Relaxed structures: P2/c GdTaO4(001) on P-43m Cu3VSe4(110)

3 cells of GdTaO4(001) on 2 of Cu3VSe4(110), with [010] along [001]; the film is strained by +1.7% and +1.6% in the plane and −1.0% along its normal. The learned potential PET-MAD placed the film on the substrate, for up to three pairs of terminations. DFT then relaxed up to 6 Å on each side of the interface, with the rest of the substrate held and the rest of the film rigid, and the same atoms of each slab alone.

The interface (36 Cu, 21 Gd, 84 O, 48 Se, 21 Ta and 12 V atoms), relaxed in r2SCAN+rVV10:
222
Lattice="5.5464 0 0 0 15.6877 0 0 0 56" pbc="T T F"
Se 4.11 0.018 6.647
Se 4.11 7.862 6.647
Cu 3.091 2.006 7.108
Cu 3.091 9.85 7.108
Se 1.463 5.954 8.504
Se 1.463 13.798 8.504
Cu 5.542 0.001 8.555
Se 1.378 1.976 8.63
V 2.76 7.822 8.582
Cu 5.542 7.845 8.555
Se 1.378 9.82 8.63
V 2.76 15.666 8.582
Cu 2.732 5.874 10.519
Se 4.127 7.818 10.49
Cu 2.732 13.717 10.519
Se 4.127 15.662 10.49
Cu 2.793 1.952 10.55
Se 4.128 3.928 10.585
Cu 2.793 9.796 10.55
Se 4.128 11.772 10.585
Se 1.415 2.002 12.501
Cu 0 3.922 12.501
V 2.773 3.922 12.501
Se 1.415 5.842 12.501
Se 1.415 9.845 12.501
Cu 0 11.766 12.501
V 2.773 11.766 12.501
Se 1.415 13.686 12.501
Se 4.131 3.922 14.421
Se 4.131 11.766 14.421
Se 4.131 0 14.503
Cu 2.773 1.961 14.462
Cu 2.773 5.883 14.462
Se 4.131 7.844 14.503
Cu 2.773 9.805 14.462
Cu 2.773 13.727 14.462
Cu 0 0 16.423
V 2.773 0 16.423
Se 1.415 1.92 16.423
Se 1.415 5.923 16.423
Cu 0 7.844 16.423
V 2.773 7.844 16.423
Se 1.415 9.764 16.423
Se 1.415 13.767 16.423
Se 4.131 0 18.343
Se 4.131 7.844 18.343
Cu 2.773 1.961 18.384
Se 4.131 3.922 18.424
Cu 2.773 5.883 18.384
Cu 2.773 9.805 18.384
Se 4.131 11.766 18.424
Cu 2.773 13.727 18.384
Se 1.415 2.002 20.345
Cu 0 3.922 20.345
V 2.773 3.922 20.345
Se 1.415 5.842 20.345
Se 1.415 9.845 20.345
Cu 0 11.766 20.345
V 2.773 11.766 20.345
Se 1.415 13.686 20.345
Se 4.131 0 22.346
Cu 2.773 1.961 22.306
Se 4.131 3.922 22.265
Cu 2.773 5.883 22.306
Se 4.131 7.844 22.346
Cu 2.773 9.805 22.306
Se 4.131 11.766 22.265
Cu 2.773 13.727 22.306
Cu 0 0 24.267
V 2.773 0 24.267
Se 1.415 1.92 24.267
Se 1.415 5.923 24.267
Cu 0 7.844 24.267
V 2.773 7.844 24.267
Se 1.415 9.764 24.267
Se 1.415 13.767 24.267
Se 4.114 0.015 26.193
Se 4.104 3.942 26.247
Cu 2.774 5.91 26.211
Se 4.154 7.837 26.173
Cu 2.814 9.789 26.16
Se 4.173 11.749 26.21
Cu 2.792 13.709 26.244
Cu 2.721 1.977 26.276
Cu 0.005 4.006 28.134
Se 1.49 9.757 28.114
V 2.814 11.605 28.12
Cu 0.073 11.651 28.108
V 2.744 4.026 28.173
Se 1.393 5.976 28.162
Se 1.463 2.132 28.294
Se 1.512 13.583 28.28
Cu 2.866 6.033 29.945
Se 4.112 4.053 30.04
Se 4.182 11.291 30
Cu 2.938 13.254 30.066
O 3.268 7.162 31.441
O 3.003 1.687 31.589
O 3.108 14.099 31.722
O 0.443 14.634 31.712
O 0.983 9.152 31.829
O 0.969 4.001 31.862
Gd 4.363 0.179 32.603
Gd 4.819 5.391 32.614
Ta 2.018 2.749 32.702
Ta 2.158 8.027 32.652
Gd 4.954 10.61 32.704
Ta 1.606 13.807 32.823
O 1.081 12.007 33.179
O 0.978 6.713 33.328
O 0.765 1.521 33.413
O 3.13 9.381 33.742
O 3.079 4.15 33.759
O 3.614 6.933 34.098
O 3.724 12.129 34.081
O 2.827 14.682 34.13
O 3.458 1.726 34.172
O 0.12 14.554 34.307
O 0.104 4.263 34.467
O 0.181 9.45 34.484
Ta 4.364 3.104 35.228
Gd 1.883 5.678 35.229
Gd 1.942 10.937 35.207
Gd 1.769 0.584 35.325
Ta 4.42 8.284 35.251
Ta 4.38 13.472 35.264
O 0.105 7.118 36.028
O 0.128 12.346 36.02
O 0.032 1.944 36.066
O 3.68 4.435 36.494
O 3.7 9.654 36.484
O 2.996 7.283 36.622
O 2.981 12.477 36.619
O 3.779 14.816 36.612
O 2.973 2.054 36.656
O 1.098 4.636 37.126
O 1.098 9.866 37.126
O 1.098 15.095 37.126
Gd 4.816 0.809 37.887
Ta 2.262 3.37 37.891
Gd 4.816 6.038 37.887
Ta 2.262 8.6 37.891
Gd 4.816 11.267 37.887
Ta 2.262 13.829 37.891
O 1.018 2.203 38.659
O 1.018 7.433 38.659
O 1.018 12.662 38.659
O 3.662 2.376 39.203
O 3.002 4.747 39.178
O 3.662 7.605 39.203
O 3.002 9.976 39.178
O 3.662 12.834 39.203
O 3.002 15.206 39.178
O 0.099 4.917 39.726
O 0.099 10.147 39.726
O 0.099 15.376 39.726
Gd 1.85 1.082 40.499
Ta 4.399 3.751 40.492
Gd 1.85 6.311 40.499
Ta 4.399 8.981 40.492
Gd 1.85 11.54 40.499
Ta 4.399 14.21 40.492
O 0.018 2.488 41.26
O 0.018 7.717 41.26
O 0.018 12.946 41.26
O 2.922 2.695 41.815
O 3.736 5.057 41.805
O 2.922 7.924 41.815
O 3.736 10.287 41.805
O 2.922 13.154 41.815
O 3.736 15.516 41.805
O 1.098 0.037 42.365
O 1.098 5.266 42.365
O 1.098 10.495 42.365
Gd 4.816 1.438 43.126
Ta 2.262 4 43.129
Gd 4.816 6.668 43.126
Ta 2.262 9.229 43.129
Gd 4.816 11.897 43.126
Ta 2.262 14.459 43.129
O 1.018 2.833 43.897
O 1.018 8.062 43.897
O 1.018 13.291 43.897
O 3.013 0.141 44.355
O 3.013 5.371 44.355
O 3.013 10.6 44.355
O 3.652 2.988 44.479
O 3.652 8.217 44.479
O 3.652 13.447 44.479
O 0.118 0.303 44.937
O 0.118 5.532 44.937
O 0.118 10.761 44.937
Gd 1.87 1.721 45.736
Ta 4.418 4.377 45.713
Gd 1.87 6.951 45.736
Ta 4.418 9.606 45.713
Gd 1.87 12.18 45.736
Ta 4.418 14.835 45.713
O 0.091 3.148 46.501
O 0.091 8.377 46.501
O 0.091 13.606 46.501
O 3.621 0.516 46.815
O 3.621 5.746 46.815
O 3.621 10.975 46.815
O 3.065 3.252 47.229
O 3.065 8.482 47.229
O 3.065 13.711 47.229
O 0.959 0.71 47.607
O 0.959 5.939 47.607
O 0.959 11.168 47.607
Gd 4.801 1.939 48.249
Gd 4.801 7.168 48.249
Gd 4.801 12.397 48.249
Ta 2.096 4.582 48.333
Ta 2.096 9.811 48.333
Ta 2.096 15.04 48.333
O 0.89 3.459 49.161
O 0.89 8.688 49.161
O 0.89 13.918 49.161
O 3.299 0.23 49.398
O 3.299 5.459 49.398
O 3.299 10.689 49.398

The strained slab of P2/c GdTaO4(001) alone (21 Gd, 84 O and 21 Ta atoms), relaxed in r2SCAN+rVV10:
126
Lattice="5.5464 0 0 0 15.6877 0 0 0 32" pbc="T T F"
O 3.349 1.965 7.065
O 3.349 7.194 7.065
O 3.349 12.424 7.065
O 0.979 3.96 7.312
O 0.979 9.189 7.312
O 0.979 14.418 7.312
Gd 4.834 0.249 8.165
Ta 2.158 2.82 8.152
Gd 4.834 5.479 8.165
Ta 2.159 8.05 8.152
Gd 4.834 10.708 8.165
Ta 2.158 13.279 8.152
O 0.988 1.482 8.853
O 0.988 6.712 8.853
O 0.988 11.941 8.853
O 3.113 4.169 9.255
O 3.113 9.398 9.255
O 3.113 14.627 9.255
O 3.637 1.689 9.652
O 3.637 6.919 9.652
O 3.637 12.148 9.652
O 0.131 4.259 9.958
O 0.131 9.488 9.958
O 0.131 14.717 9.958
Gd 1.908 0.449 10.75
Gd 1.908 5.678 10.75
Gd 1.908 10.907 10.75
Ta 4.443 3.065 10.76
Ta 4.443 8.295 10.76
Ta 4.443 13.524 10.76
O 0.135 1.907 11.542
O 0.135 7.136 11.542
O 0.135 12.365 11.542
O 3.705 4.408 12.005
O 3.705 9.637 12.005
O 3.705 14.867 12.005
O 3.011 2.03 12.141
O 3.011 7.259 12.141
O 3.011 12.488 12.141
O 1.107 4.613 12.623
O 1.107 9.842 12.623
O 1.107 15.072 12.623
Gd 4.826 0.785 13.383
Ta 2.271 3.347 13.387
Gd 4.826 6.015 13.383
Ta 2.271 8.576 13.387
Gd 4.826 11.244 13.383
Ta 2.271 13.806 13.387
O 1.028 2.18 14.155
O 1.028 7.409 14.155
O 1.028 12.638 14.155
O 3.672 2.353 14.7
O 3.012 4.724 14.675
O 3.672 7.582 14.7
O 3.012 9.953 14.675
O 3.672 12.811 14.7
O 3.012 15.182 14.675
O 0.108 4.894 15.223
O 0.108 10.123 15.223
O 0.108 15.353 15.223
Gd 1.859 1.058 15.995
Ta 4.409 3.728 15.989
Gd 1.859 6.288 15.995
Ta 4.409 8.957 15.989
Gd 1.859 11.517 15.995
Ta 4.409 14.187 15.989
O 0.027 2.465 16.756
O 0.027 7.694 16.756
O 0.027 12.923 16.756
O 2.932 2.672 17.311
O 3.745 5.034 17.302
O 2.932 7.901 17.311
O 3.745 10.263 17.302
O 2.932 13.13 17.311
O 3.745 15.492 17.302
O 1.107 0.013 17.861
O 1.107 5.243 17.861
O 1.107 10.472 17.861
Gd 4.826 1.415 18.622
Ta 2.271 3.977 18.625
Gd 4.826 6.644 18.622
Ta 2.271 9.206 18.625
Gd 4.826 11.873 18.622
Ta 2.271 14.435 18.625
O 1.028 2.809 19.394
O 1.028 8.039 19.394
O 1.028 13.268 19.394
O 3.022 0.118 19.851
O 3.022 5.347 19.851
O 3.022 10.577 19.851
O 3.662 2.965 19.976
O 3.662 8.194 19.976
O 3.662 13.423 19.976
O 0.127 0.279 20.433
O 0.127 5.509 20.433
O 0.127 10.738 20.433
Gd 1.879 1.698 21.232
Ta 4.427 4.353 21.209
Gd 1.879 6.927 21.232
Ta 4.427 9.582 21.209
Gd 1.879 12.157 21.232
Ta 4.427 14.812 21.209
O 0.1 3.124 21.997
O 0.1 8.354 21.997
O 0.1 13.583 21.997
O 3.631 0.493 22.311
O 3.631 5.722 22.311
O 3.631 10.952 22.311
O 3.075 3.229 22.726
O 3.075 8.458 22.726
O 3.075 13.688 22.726
O 0.968 0.686 23.103
O 0.968 5.916 23.103
O 0.968 11.145 23.103
Gd 4.81 1.916 23.745
Gd 4.81 7.145 23.745
Gd 4.81 12.374 23.745
Ta 2.105 4.559 23.829
Ta 2.105 9.788 23.829
Ta 2.105 15.017 23.829
O 0.899 3.436 24.657
O 0.899 8.665 24.657
O 0.899 13.894 24.657
O 3.308 0.207 24.894
O 3.308 5.436 24.894
O 3.308 10.665 24.894
